Relaxed point defects in Bi7RhBr8 (P21/c)

Each is one defect in a periodic cell, named by the atoms that it adds and removes. Nearby atoms may have rearranged, and its site needn't be the most stable one. Unless it was free, the lattice is the bulk crystal's, which may come from another functional.

One interstitial N atom (Bi56Br64NRh8, charge -2, atomic moments summing to 0.7 μB), relaxed in r2SCAN+rVV10:
129
Lattice="9.1196 -14.6288 -0.2682 -9.1196 -14.6288 0.2682 -9.2151 0 -15.277" pbc="T T T"
Bi -4.947 -11.335 -15.27
Br -7.861 -26.074 -14.95
Br -7.599 -5.684 -14.916
Br -7.52 -20.376 -14.745
Br -7.42 -15.423 -14.667
Bi -13.576 -11.645 -14.48
N -11.368 -11.891 -14.272
Bi -4.655 -20.484 -14.069
Br -16.377 -15.324 -14.108
Bi -4.82 -6.047 -14.142
Bi -4.662 -15.319 -13.723
Br -10.899 -6.006 -13.403
Br -11.12 -21.234 -13.252
Br -2.6 -11.272 -13.254
Bi -7.413 -17.97 -13.233
Bi -13.558 -15.535 -13.246
Bi -7.406 -3.333 -13.23
Rh -4.702 -17.96 -13.042
Bi -9.633 -12.164 -12.881
Br -12.3 -9.066 -12.829
Rh -13.829 -18.201 -12.723
Bi -1.958 -17.975 -12.708
Br -1.913 -15.074 -12.594
Br -6.411 -8.942 -12.594
Br -10.714 -15.59 -12.501
Bi -9.37 -9.019 -12.517
Bi -11.105 -18.472 -12.414
Bi 0.121 -12.446 -12.197
Bi -9.128 -23.914 -12.077
Br -6.351 -12.883 -12.122
Br -6.408 -23.545 -11.994
Br -6.217 -27.312 -11.671
Br -7.794 -20.011 -11.077
Br -7.925 -5.471 -11.141
Bi -5.137 -5.405 -10.993
Bi -4.961 -19.695 -10.932
Br 1.484 -16.339 -10.896
Bi -4.912 -16.507 -10.742
Br -7.662 -16.282 -10.636
Rh -9.57 -10.782 -10.406
Bi -13.996 -16.884 -10.335
Bi -2.985 -10.893 -10.321
Bi -6.792 -10.799 -10.288
Bi -12.237 -10.558 -10.344
Br -3.173 -8.004 -10.296
Rh -0.23 -10.785 -10.046
Br -2.172 -18.839 -9.877
Br -3.289 -22.499 -9.832
Br -12.428 -13.638 -9.816
Bi -9.665 -13.41 -9.721
Bi -6.655 -25.335 -9.497
Br -11.369 -18.849 -9.499
Br -3.189 -13.627 -9.453
Bi -9.464 -8.298 -9.354
Bi -9.48 -22.767 -9.119
Bi -0.275 -13.322 -9.061
Br -6.665 -8.273 -8.6
Br -6.683 -22.596 -8.347
Br 2.569 -13.227 -8.325
Br -6.826 -12.671 -8.106
Bi 0.498 -18.777 -8.035
Bi -8.654 -18.69 -7.808
Br -5.794 -18.611 -7.72
Bi -9.511 -11.136 -7.666
Br -5.768 -4.241 -7.687
Br -3.243 -25.439 -7.632
Br -3.49 -10.5 -7.45
Bi -0.657 -10.652 -7.338
Br -2.738 -16.3 -7.188
Br -11.938 -16.109 -7.013
Br -2.553 -21.368 -6.703
Br -2.588 -6.592 -6.726
Bi 0.081 -16.067 -6.355
Bi -9.1 -15.906 -6.311
Bi 0.281 -21.27 -6.003
Br 2.931 -15.724 -5.856
Br 2.225 -10.452 -5.898
Bi 0.236 -6.438 -5.867
Br -6.272 -15.44 -5.735
Bi -2.668 -3.905 -5.652
Bi -2.633 -18.692 -5.604
Rh 0.074 -18.612 -5.352
Bi 2.806 -18.494 -5.058
Rh -9.095 -18.38 -5.125
Bi 4.901 -12.615 -5
Br -6.827 -10.555 -4.987
Br -6.038 -21.075 -4.858
Bi -6.365 -18.184 -4.852
Br -6.059 -6.735 -4.822
Br -1.472 -13.13 -4.594
Bi -4.011 -24.071 -4.517
Br -1.211 -23.994 -4.387
Br -10.59 -13.099 -4.442
Bi -4.156 -12.657 -4.348
Br -1.172 -9.277 -4.175
Bi -3.931 -9.517 -4.066
Br -3.08 -16.709 -3.503
Br -3.137 -1.821 -3.531
Bi -0.267 -16.889 -3.248
Bi -0.107 -20.072 -3.052
Bi -9.441 -16.564 -3.117
Br -2.863 -20.411 -3.012
Bi 2.023 -10.952 -3.026
Br -2.926 -5.54 -3.042
Bi -0.175 -5.075 -2.988
Br 1.709 -13.864 -2.926
Rh 4.764 -11.173 -2.692
Br -7.405 -13.919 -2.45
Bi -1.63 -25.978 -2.165
Br 2.516 -17.904 -2.177
Br 2.001 -8.208 -2.163
Bi -6.964 -11.064 -2.124
Bi 4.483 -13.798 -2.032
Br -6.664 -17.713 -1.933
Rh -4.226 -11.329 -1.935
Br 2.044 -22.901 -1.817
Bi -4.553 -14.029 -1.512
Bi -4.29 -23.285 -1.385
Bi -1.633 -11.666 -1.081
Br -1.75 -14.57 -0.992
Br 7.297 -13.845 -1.013
Bi -4.164 -8.753 -1.029
Br -1.319 -8.718 -0.66
Br -1.461 -23.604 -0.6
Bi 5.07 -17.784 -0.444
Br 1.459 -11.315 -0.173
Bi -4.087 -17.926 -0.125
Br -1.25 -18.19 -0.032
Br -1.186 -2.871 -0.014

One interstitial N atom (Bi56Br64NRh8, atomic moments summing to 0.7 μB), loosely relaxed in r2SCAN+rVV10:
129
Lattice="9.1196 -14.6288 -0.2682 -9.1196 -14.6288 0.2682 -9.2151 0 -15.277" pbc="T T T"
Bi -5.142 -11.409 -15.153
Br -7.963 -11.34 -15.106
Bi -14.28 -11.423 -14.942
Br -7.507 -20.372 -14.822
Br -7.514 -5.834 -14.798
Br -7.322 -15.279 -14.407
Br -16.476 -15.38 -14.244
Br -11.534 -11.597 -14.165
Bi -4.68 -20.563 -14.102
Bi -4.677 -6.02 -14.045
Bi -4.49 -15.402 -13.595
Bi -13.65 -15.479 -13.487
Br -10.919 -6.292 -13.407
Br -10.925 -20.991 -13.325
Br -2.421 -11.642 -13.346
Bi -7.39 -3.398 -13.274
Bi -7.383 -17.963 -13.247
Rh -4.682 -18.06 -13.008
Rh -13.805 -18.114 -12.783
Bi -1.937 -18.203 -12.717
Br -10.798 -15.331 -12.702
Br -1.683 -15.326 -12.709
Bi -11.061 -18.254 -12.501
Bi -8.882 -23.983 -12.284
Br -6.127 -23.553 -12.324
Bi 0.389 -12.516 -12.345
Br -6.274 -8.986 -12.296
Bi -9.1 -8.914 -11.951
Br -5.999 -12.673 -11.834
Bi -8.829 -12.84 -11.665
N -9.982 -10.933 -11.666
Br -15 -12.727 -11.619
Br -7.798 -20.027 -11.111
Br -7.825 -5.453 -11.102
Br 1.5 -16.297 -10.973
Bi -4.975 -19.828 -10.939
Bi -4.978 -5.185 -10.915
Bi -4.882 -16.66 -10.668
Br -7.656 -16.247 -10.652
Br -2.671 -22.635 -10.612
Br -2.951 -8.097 -10.58
Bi -13.982 -16.649 -10.485
Bi -2.665 -10.99 -10.513
Rh 0.069 -10.795 -10.231
Bi -11.683 -10.889 -10.148
Br -2.21 -18.852 -9.86
Bi -6.353 -25.292 -9.748
Rh -8.957 -10.69 -9.735
Bi -6.29 -10.572 -9.708
Br -11.335 -18.877 -9.627
Br -11.629 -13.699 -9.556
Br -2.742 -13.729 -9.594
Bi -9.27 -22.783 -9.327
Bi 0.122 -13.304 -9.187
Bi -9.036 -8.048 -8.861
Br -6.454 -22.667 -8.469
Bi -8.831 -13.216 -8.528
Br 2.97 -13.059 -8.464
Br -6.254 -7.94 -8.366
Br -6.035 -13.018 -8.128
Bi 0.402 -18.758 -8.003
Bi -8.739 -18.763 -7.764
Br -5.901 -18.753 -7.688
Br -3.304 -10.504 -7.657
Br -5.882 -4.025 -7.664
Br -3.428 -25.18 -7.504
Bi -0.452 -10.616 -7.527
Br -2.995 -16.355 -7.221
Br -12.078 -16.277 -6.968
Bi -9.629 -10.543 -7.02
Br -2.602 -21.36 -6.87
Br -2.685 -6.644 -6.889
Bi -0.199 -16.006 -6.474
Bi -9.272 -16.039 -6.156
Br 2.644 -15.494 -5.916
Bi 0.117 -6.564 -5.938
Bi 0.204 -21.153 -5.828
Br -6.417 -15.589 -5.685
Br 2.067 -10.526 -5.716
Bi -2.787 -18.741 -5.618
Br -7.04 -10.44 -5.574
Bi -2.804 -4.044 -5.61
Rh -0.09 -18.495 -5.337
Rh -9.218 -18.534 -5.079
Bi 2.628 -18.228 -5.031
Bi 4.665 -12.618 -4.902
Br -6.181 -21.221 -4.84
Bi -6.49 -18.334 -4.794
Br -6.123 -6.499 -4.767
Br -1.613 -13.004 -4.696
Bi -4.341 -12.598 -4.682
Bi -4.274 -24.071 -4.36
Br -10.818 -13.042 -4.384
Bi -4.162 -9.426 -4.388
Br -1.39 -9.336 -4.263
Br -1.465 -23.878 -4.139
Br -3.324 -16.668 -3.551
Br -3.258 -1.925 -3.505
Bi -0.52 -16.668 -3.339
Br -2.984 -20.391 -3.01
Bi -9.571 -16.757 -3.016
Br -3.052 -5.675 -3.033
Bi -0.296 -5.299 -3.002
Bi -0.247 -19.821 -2.945
Bi 1.752 -11.033 -2.811
Br -7.686 -13.917 -2.652
Br 1.469 -13.932 -2.746
Rh 4.487 -11.211 -2.567
Bi -7.354 -11.022 -2.625
Rh -4.615 -11.196 -2.349
Br 1.619 -22.897 -2.098
Br 2.331 -17.729 -2.132
Br 1.687 -8.268 -2.081
Bi -1.92 -26.002 -2.049
Bi 4.284 -13.864 -1.96
Br -6.765 -17.832 -1.881
Bi -4.854 -13.872 -1.807
Bi -1.969 -11.352 -1.76
Bi 4.528 -8.699 -1.496
Bi -4.606 -8.662 -1.309
Br -2.053 -14.25 -1.179
Br 7.115 -13.984 -1.07
Br -1.774 -8.616 -0.756
Br -1.788 -23.639 -0.412
Bi 4.998 -17.836 -0.427
Bi -4.12 -17.975 -0.213
Br 1.116 -26.055 -0.065
Br -1.253 -17.926 -0.1
Br -1.263 -3.166 -0.056

One interstitial Na atom (Bi56Br64NaRh8, charge +1), relaxed in r2SCAN+rVV10:
129
Lattice="9.1196 -14.6288 -0.2682 -9.1196 -14.6288 0.2682 -9.2151 0 -15.277" pbc="T T T"
Br -7.979 -25.954 -15.305
Br -8.064 -11.332 -15.16
Bi -5.149 -11.432 -15.116
Bi -14.279 -11.422 -15.012
Na -9.206 -13.976 -14.885
Br -7.43 -5.708 -14.807
Br -7.428 -20.365 -14.741
Br -7 -15.455 -14.503
Br -16.357 -15.262 -14.226
Bi -4.603 -20.648 -13.98
Bi -13.729 -20.544 -13.773
Bi -4.201 -15.502 -13.413
Bi -13.56 -15.389 -13.381
Br -2.51 -11.607 -13.44
Br -10.853 -20.92 -13.306
Br -10.857 -6.454 -13.313
Bi -7.299 -3.299 -13.239
Bi -7.259 -18.037 -13.111
Br -11.56 -11.59 -13.096
Rh -4.551 -18.156 -12.868
Rh -13.715 -18.03 -12.735
Bi -1.831 -18.392 -12.61
Br -1.467 -15.473 -12.613
Br -10.679 -15.263 -12.557
Bi -10.982 -18.212 -12.441
Bi -8.958 -23.948 -12.305
Br -6.208 -23.557 -12.31
Bi 0.329 -12.499 -12.331
Bi -8.963 -9.325 -12.2
Br -6.214 -8.92 -12.235
Br -5.979 -27.308 -11.863
Bi -8.753 -12.495 -11.821
Br -5.951 -12.686 -11.725
Br -7.742 -5.351 -11.114
Br -7.771 -20.027 -11.01
Br 1.588 -16.223 -10.925
Bi -4.926 -5.139 -10.896
Bi -4.935 -19.914 -10.808
Br -7.509 -16.236 -10.601
Bi -2.77 -10.925 -10.578
Br -3.023 -8.021 -10.584
Br -3.037 -22.711 -10.535
Bi -4.767 -16.739 -10.527
Bi -13.906 -16.606 -10.404
Rh -0.041 -10.753 -10.258
Bi -11.876 -10.983 -10.223
Rh -9.145 -10.723 -9.847
Bi -6.46 -25.256 -9.717
Br -2.126 -19.007 -9.744
Br -2.884 -13.66 -9.689
Br -11.268 -18.817 -9.577
Bi -6.444 -10.547 -9.612
Bi -9.369 -22.733 -9.361
Br -11.922 -13.721 -9.353
Bi -9.372 -8.055 -9.311
Bi -0.029 -13.266 -9.201
Bi -9.097 -13.226 -8.715
Br -6.542 -7.88 -8.471
Br -6.559 -22.656 -8.416
Br 2.787 -13.006 -8.385
Bi 0.488 -18.724 -8.045
Br -6.281 -12.959 -8.013
Bi -8.688 -18.671 -7.708
Br -3.37 -10.467 -7.685
Br -5.787 -3.993 -7.652
Br -3.446 -25.17 -7.632
Br -5.851 -18.729 -7.605
Bi -0.534 -10.556 -7.576
Br -2.912 -16.288 -7.249
Bi -9.711 -10.481 -7.191
Br -12.015 -16.254 -6.862
Br -2.66 -6.606 -6.864
Br -2.657 -21.35 -6.812
Bi -0.112 -16.003 -6.457
Bi -9.204 -15.984 -6.047
Bi 0.171 -21.159 -5.947
Bi 0.152 -6.516 -5.945
Br 2.707 -15.483 -5.768
Br 2.051 -10.44 -5.684
Bi -2.76 -18.687 -5.635
Br -6.343 -15.573 -5.543
Br -7.089 -10.235 -5.547
Bi -2.752 -4.009 -5.546
Rh -0.064 -18.508 -5.375
Rh -9.167 -18.505 -5.018
Bi 2.666 -18.266 -5.027
Bi 4.655 -12.556 -4.903
Br -1.743 -13.002 -4.771
Bi -4.485 -12.48 -4.81
Br -6.146 -6.54 -4.799
Br -6.188 -21.229 -4.741
Bi -6.435 -18.325 -4.704
Br -10.844 -13.003 -4.371
Bi -4.26 -9.316 -4.442
Bi -4.267 -24.035 -4.335
Br -1.428 -9.251 -4.23
Br -1.461 -23.874 -4.135
Br -3.246 -16.589 -3.538
Br -3.226 -1.962 -3.392
Bi -0.446 -16.743 -3.334
Br -3.004 -20.339 -3.026
Bi -0.251 -19.89 -3.022
Br -2.993 -5.73 -2.961
Bi -0.243 -5.328 -2.984
Bi -9.536 -16.782 -2.922
Bi 1.777 -10.985 -2.829
Br -7.828 -13.759 -2.663
Bi -7.388 -10.845 -2.677
Br 1.394 -13.91 -2.612
Rh 4.504 -11.194 -2.532
Rh -4.673 -11.131 -2.429
Br 2.371 -17.819 -2.166
Bi -1.975 -11.316 -2.207
Bi -1.914 -25.974 -2.04
Br 1.688 -22.788 -2
Br 1.68 -8.276 -1.955
Bi -5.08 -13.792 -1.947
Bi 4.297 -13.848 -1.945
Br -6.695 -17.681 -1.842
Bi 4.551 -8.695 -1.45
Bi -4.578 -8.657 -1.269
Br -2.237 -14.059 -1.07
Br 7.107 -14.002 -1.081
Br -1.775 -9.016 -0.506
Br -1.752 -23.564 -0.444
Bi 5.075 -17.915 -0.292
Bi -4.024 -17.844 -0.157
Br -1.15 -17.788 -0.044
Br -1.216 -3.289 0.027

One interstitial Na atom (Bi56Br64NaRh8, charge -1), loosely relaxed in r2SCAN+rVV10:
129
Lattice="9.1196 -14.6288 -0.2682 -9.1196 -14.6288 0.2682 -9.2151 0 -15.277" pbc="T T T"
Br -8.088 -26.021 -15.198
Bi -5.166 -11.321 -15.232
Br -10.204 -17.956 -15.092
Br -7.355 -20.464 -14.816
Bi -14.323 -11.368 -14.805
Br -7.309 -6.045 -14.619
Br -7.199 -15.27 -14.481
Bi -4.553 -20.602 -14.086
Br -16.071 -14.88 -13.765
Bi -6.963 -3.289 -13.82
Bi -4.391 -15.435 -13.671
Bi -13.607 -20.6 -13.607
Br -2.438 -11.453 -13.389
Bi -7.252 -17.973 -13.307
Br -10.793 -6.333 -13.256
Br -11.636 -11.492 -13.179
Br -10.74 -21.09 -13.086
Rh -4.526 -18.082 -13.053
Bi -13.242 -15.503 -12.987
Br -1.479 -15.308 -12.996
Bi -1.786 -18.247 -12.707
Rh -13.582 -18.138 -12.448
Bi -10.915 -18.337 -12.305
Br -10.458 -15.411 -12.318
Bi -8.909 -9.25 -12.268
Br -6.157 -8.941 -12.263
Bi -8.951 -24.051 -12.23
Br -6.2 -23.536 -12.189
Bi 0.426 -12.572 -12.143
Bi -8.791 -12.435 -12.107
Br -5.978 -12.69 -11.906
Br -5.906 -27.218 -11.632
Br -7.72 -20.011 -11.161
Bi -4.917 -19.834 -10.98
Br -7.882 -5.434 -10.899
Bi -5.11 -5.278 -10.781
Bi -4.74 -16.679 -10.72
Br -7.485 -16.267 -10.714
Br 1.476 -16.22 -10.607
Br -2.969 -22.6 -10.502
Bi -2.735 -11.051 -10.506
Br -3.108 -8.168 -10.438
Bi -4.924 -2.15 -10.416
Bi -11.856 -10.873 -10.293
Rh -0.018 -10.77 -10.13
Rh -9.13 -10.74 -9.985
Br -2.138 -18.709 -9.838
Br -2.728 -13.85 -9.78
Bi -6.428 -10.651 -9.722
Bi -6.454 -25.172 -9.566
Br -11.992 -13.626 -9.48
Bi -9.434 -22.739 -9.334
Br -11.309 -18.949 -9.25
Bi -9.296 -8.088 -9.301
Bi -9.136 -13.28 -9.001
Bi 0.076 -13.286 -9.043
Br -6.606 -22.474 -8.466
Br -6.518 -8.11 -8.322
Br -6.313 -13.059 -8.188
Br 2.856 -12.973 -8.245
Bi -8.716 -18.718 -7.963
Bi 0.401 -18.629 -7.968
Br -5.756 -18.665 -7.803
Br -3.347 -25.121 -7.654
Br -3.433 -10.74 -7.604
Bi -0.59 -10.531 -7.481
Br -5.893 -4.153 -7.534
Bi -9.624 -10.615 -7.301
Br -2.917 -16.193 -7.086
Br -12.163 -16.135 -6.954
Br -2.7 -21.194 -6.873
Br -2.773 -6.799 -6.781
Bi -9.345 -15.998 -6.365
Bi -0.099 -15.977 -6.248
Bi 0.059 -6.538 -6.11
Bi 0.102 -21.105 -5.938
Br 2.756 -15.597 -5.789
Br 2.039 -10.267 -5.812
Bi -2.842 -4.036 -5.768
Br -6.506 -15.473 -5.674
Bi -2.799 -18.601 -5.54
Br -7.066 -10.573 -5.408
Rh -9.275 -18.512 -5.295
Rh -0.101 -18.492 -5.239
Bi -6.524 -18.264 -4.988
Bi 4.715 -12.514 -4.988
Bi 2.63 -18.354 -4.934
Br -6.253 -21.162 -4.837
Br -6.242 -6.63 -4.698
Br -1.656 -13.03 -4.537
Bi -4.414 -12.715 -4.527
Bi -4.306 -23.956 -4.444
Br -10.775 -12.96 -4.357
Bi -4.319 -9.545 -4.375
Br -1.471 -23.816 -4.243
Br -1.512 -9.275 -4.152
Br -3.312 -1.949 -3.58
Br -3.276 -16.592 -3.353
Bi -9.615 -16.77 -3.257
Bi -0.308 -5.28 -3.21
Bi -0.471 -16.807 -3.098
Br -3.059 -5.685 -3.135
Br -3.074 -20.336 -2.979
Bi 1.73 -10.927 -2.952
Bi -0.325 -19.949 -2.933
Br 1.412 -13.855 -2.846
Rh 4.456 -11.094 -2.653
Bi -7.364 -11.121 -2.533
Br -7.624 -14.063 -2.323
Br -6.887 -17.767 -2.182
Rh -4.627 -11.242 -2.229
Bi -1.958 -25.779 -2.118
Br 2.39 -17.748 -2.051
Bi 4.162 -13.757 -2.096
Br 1.573 -8.225 -2.114
Br 1.58 -23.013 -2.042
Bi -1.925 -11.296 -1.99
Bi 4.42 -8.58 -1.555
Bi -4.749 -13.875 -1.519
Bi -4.664 -8.701 -1.248
Br 6.994 -13.816 -1.13
Br -1.941 -13.961 -0.746
Br -1.875 -23.432 -0.492
Bi 5.072 -17.886 -0.458
Br -1.842 -8.837 -0.473
Br -1.125 -3.354 -0.154
Na 0.019 -0.744 -0.194
Br 1.217 -11.303 -0.035
Bi -4.365 -17.824 0.078

One interstitial Na atom (Bi56Br64NaRh8, atomic moments summing to 0.7 μB), loosely relaxed in r2SCAN+rVV10:
129
Lattice="9.1196 -14.6288 -0.2682 -9.1196 -14.6288 0.2682 -9.2151 0 -15.277" pbc="T T T"
Br -8 -11.296 -15.31
Br -8.085 -26.059 -15.203
Br -10.409 -17.945 -15.171
Bi -5.171 -11.31 -15.239
Br -7.382 -20.451 -14.829
Bi -14.322 -11.368 -14.81
Br -7.295 -5.979 -14.677
Br -7.225 -15.287 -14.488
Bi -4.574 -20.603 -14.074
Br -16.071 -14.992 -13.832
Bi -4.419 -15.435 -13.683
Bi -13.606 -20.648 -13.622
Bi -7.088 -3.348 -13.552
Br -2.445 -11.442 -13.381
Bi -7.275 -17.982 -13.3
Br -10.816 -6.327 -13.274
Br -11.639 -11.492 -13.173
Br -10.755 -21.072 -13.095
Rh -4.568 -18.08 -13.048
Bi -13.259 -15.477 -13.016
Br -1.511 -15.31 -13.006
Bi -1.828 -18.238 -12.723
Rh -13.617 -18.142 -12.508
Bi -10.934 -18.342 -12.275
Br -10.497 -15.433 -12.311
Bi -8.918 -9.252 -12.269
Br -6.166 -8.934 -12.271
Bi -8.957 -24.057 -12.235
Br -6.205 -23.551 -12.197
Bi 0.405 -12.571 -12.155
Bi -8.801 -12.433 -12.103
Br -5.988 -12.689 -11.908
Br -5.924 -27.251 -11.662
Br -7.716 -20.021 -11.153
Br -7.827 -5.409 -11.003
Bi -4.919 -19.824 -10.949
Br 1.523 -16.257 -10.782
Bi -5.056 -5.293 -10.793
Bi -4.762 -16.668 -10.711
Br -7.506 -16.277 -10.725
Br -2.972 -22.595 -10.507
Bi -2.739 -11.047 -10.506
Br -3.1 -8.154 -10.437
Bi -11.882 -10.868 -10.293
Bi -14.002 -16.762 -10.179
Rh -0.017 -10.777 -10.136
Rh -9.15 -10.736 -9.986
Br -2.147 -18.706 -9.858
Br -2.747 -13.843 -9.786
Bi -6.446 -10.657 -9.722
Bi -6.45 -25.185 -9.58
Br -12.005 -13.622 -9.473
Bi -9.422 -22.75 -9.328
Br -11.282 -18.945 -9.327
Bi -9.3 -8.091 -9.301
Bi 0.061 -13.287 -9.05
Bi -9.144 -13.271 -8.992
Br -6.593 -22.495 -8.468
Br -6.514 -8.082 -8.355
Br 2.847 -12.988 -8.261
Br -6.319 -13.074 -8.193
Bi 0.404 -18.638 -7.961
Bi -8.678 -18.708 -7.9
Br -3.353 -25.107 -7.658
Br -5.77 -18.645 -7.712
Br -3.434 -10.732 -7.604
Br -5.884 -4.14 -7.559
Bi -0.59 -10.548 -7.481
Bi -9.63 -10.599 -7.297
Br -2.906 -16.196 -7.087
Br -12.119 -16.166 -6.963
Br -2.699 -21.176 -6.874
Br -2.753 -6.747 -6.8
Bi -9.301 -15.986 -6.317
Bi -0.085 -15.968 -6.266
Bi 0.08 -6.534 -6.068
Bi 0.104 -21.116 -5.934
Br 2.771 -15.599 -5.791
Br 2.036 -10.265 -5.817
Bi -2.822 -4.027 -5.726
Br -6.468 -15.492 -5.631
Bi -2.776 -18.595 -5.527
Br -7.069 -10.582 -5.42
Rh -9.247 -18.504 -5.235
Rh -0.073 -18.489 -5.249
Bi 4.716 -12.512 -4.993
Bi 2.658 -18.353 -4.938
Bi -6.506 -18.266 -4.875
Br -6.234 -21.161 -4.832
Br -6.242 -6.627 -4.704
Bi -4.304 -23.958 -4.459
Br -1.647 -13.028 -4.54
Bi -4.404 -12.715 -4.533
Br -10.773 -12.954 -4.361
Bi -4.325 -9.546 -4.382
Br -1.47 -23.807 -4.247
Br -1.516 -9.265 -4.163
Br -3.287 -1.926 -3.557
Br -3.256 -16.582 -3.338
Bi -9.602 -16.76 -3.217
Bi -0.299 -5.287 -3.161
Bi -0.448 -16.791 -3.128
Br -3.053 -5.68 -3.115
Br -3.06 -20.327 -2.963
Bi 1.729 -10.919 -2.957
Bi -0.309 -19.952 -2.949
Br 1.41 -13.845 -2.85
Rh 4.454 -11.088 -2.662
Bi -7.364 -11.132 -2.54
Br -7.608 -14.076 -2.336
Rh -4.626 -11.241 -2.235
Bi -1.959 -25.773 -2.123
Br 2.404 -17.741 -2.056
Bi 4.158 -13.747 -2.097
Br 1.573 -8.214 -2.106
Br 1.572 -23.026 -2.039
Br -6.853 -17.808 -1.986
Bi -1.923 -11.284 -1.995
Bi 4.427 -8.577 -1.57
Bi -4.733 -13.87 -1.525
Bi -4.669 -8.702 -1.256
Br 6.985 -13.792 -1.109
Br -1.927 -13.949 -0.736
Br -1.873 -23.43 -0.489
Bi 5.07 -17.896 -0.463
Br -1.847 -8.832 -0.478
Na -0.003 -0.738 -0.246
Br -1.132 -3.356 -0.148
Bi -4.202 -17.866 0.083

One interstitial Fe atom (Bi56Br64FeRh8, charge +2, atomic moments summing to 3.8 μB), relaxed in r2SCAN+rVV10:
129
Lattice="9.1196 -14.6288 -0.2682 -9.1196 -14.6288 0.2682 -9.2151 0 -15.277" pbc="T T T"
Br -7.925 -25.857 -15.218
Br -7.932 -11.455 -15.242
Bi -5.07 -11.311 -15.09
Fe -8.093 -23.175 -14.902
Bi -14.079 -11.45 -14.89
Br -7.695 -5.531 -14.783
Br -7.811 -20.59 -14.708
Br -7.337 -15.311 -14.475
Br -16.415 -15.216 -14.195
Bi -4.806 -20.584 -14.11
Bi -4.897 -5.898 -14.046
Bi -4.502 -15.465 -13.624
Br -2.522 -11.368 -13.396
Br -11.115 -6.443 -13.427
Bi -13.579 -15.406 -13.277
Bi -7.454 -17.871 -13.19
Br -11.565 -11.551 -13.191
Bi -7.447 -3.177 -13.165
Br -11.198 -21.079 -13.139
Rh -4.765 -18.107 -13.036
Br -6.486 -23.444 -12.829
Bi -2.014 -18.316 -12.772
Rh -13.868 -18.039 -12.686
Br -1.702 -15.425 -12.692
Br -10.771 -15.406 -12.458
Bi -11.14 -18.311 -12.397
Bi 0.278 -12.561 -12.278
Bi -8.999 -9.399 -12.329
Br -6.253 -8.902 -12.303
Bi -9.268 -24.01 -12.187
Bi -8.767 -12.587 -12.007
Br -6.044 -27.286 -11.853
Br -5.956 -12.711 -11.819
Br -7.898 -20.035 -11.073
Br -7.918 -5.333 -11.082
Bi -5.087 -19.889 -10.944
Bi -5.106 -5.197 -10.896
Br 1.511 -16.177 -10.814
Bi -4.851 -16.761 -10.669
Br -7.634 -16.281 -10.709
Br -3.145 -22.764 -10.595
Bi -2.829 -10.984 -10.412
Bi -13.981 -16.683 -10.321
Bi -11.89 -11.022 -10.266
Br -3.142 -8.113 -10.306
Rh -0.083 -10.762 -10.197
Rh -9.171 -10.783 -9.985
Br -2.275 -18.87 -9.887
Bi -6.501 -25.238 -9.716
Bi -6.476 -10.573 -9.724
Br -2.815 -13.749 -9.616
Br -11.401 -18.885 -9.525
Br -11.937 -13.745 -9.359
Bi -9.458 -8.116 -9.42
Bi -9.444 -22.713 -9.236
Bi -0.012 -13.286 -9.172
Bi -9.093 -13.273 -8.863
Br -6.584 -22.641 -8.459
Br -6.657 -7.992 -8.437
Br 2.859 -12.841 -8.34
Br -6.273 -12.933 -8.098
Bi 0.388 -18.731 -8.035
Bi -8.748 -18.687 -7.748
Br -5.904 -18.7 -7.678
Br -3.317 -25.179 -7.64
Br -5.892 -4.154 -7.623
Br -3.29 -10.623 -7.55
Bi -0.459 -10.55 -7.499
Bi -9.614 -10.519 -7.303
Br -2.936 -16.304 -7.207
Br -2.67 -21.276 -6.876
Br -12.073 -16.275 -6.898
Br -2.678 -6.646 -6.779
Bi -0.095 -16.016 -6.421
Bi -9.251 -15.969 -6.134
Bi 0.139 -21.151 -5.955
Br 2.749 -15.585 -5.969
Bi 0.155 -6.491 -5.912
Bi -2.782 -18.662 -5.6
Br -6.396 -15.517 -5.641
Br 2.222 -10.309 -5.645
Bi -2.775 -4.007 -5.552
Br -6.904 -10.403 -5.422
Rh -0.076 -18.509 -5.338
Rh -9.191 -18.469 -5.053
Bi 2.654 -18.335 -5.034
Br -6.168 -21.171 -4.766
Bi -6.453 -18.267 -4.782
Bi 4.83 -12.521 -4.834
Br -6.175 -6.591 -4.759
Br -1.523 -13.081 -4.703
Bi -4.272 -12.624 -4.645
Bi -4.097 -23.99 -4.357
Bi -4.073 -9.445 -4.359
Br -10.645 -12.951 -4.296
Br -1.272 -23.844 -4.152
Br -1.259 -9.305 -4.217
Br -3.216 -16.558 -3.475
Br -3.241 -1.89 -3.446
Bi -0.419 -16.745 -3.268
Br -3.027 -20.325 -3.003
Bi -0.272 -19.898 -2.994
Bi -9.538 -16.706 -2.987
Br -2.972 -5.705 -2.955
Bi -0.225 -5.238 -2.978
Br 1.681 -13.807 -2.92
Bi 1.961 -10.955 -2.801
Bi -7.11 -11.032 -2.627
Br -7.501 -13.839 -2.52
Rh 4.701 -11.104 -2.501
Rh -4.386 -11.238 -2.293
Br 2.324 -17.908 -2.069
Bi -1.688 -11.473 -2.137
Bi -1.717 -25.939 -2.046
Br 2.01 -22.807 -1.98
Br -6.732 -17.655 -1.914
Bi 4.47 -13.755 -1.878
Br 1.944 -8.155 -1.827
Bi -4.645 -13.892 -1.69
Bi -4.426 -23.229 -1.219
Bi -4.148 -8.754 -1.192
Br 7.27 -13.905 -1.027
Br -1.834 -14.056 -0.845
Br -1.404 -9.025 -0.561
Bi 4.946 -17.867 -0.466
Br -1.276 -23.386 -0.445
Bi -4.148 -17.828 -0.102
Br -1.305 -3.19 -0.058
Br -1.303 -17.967 -0.007
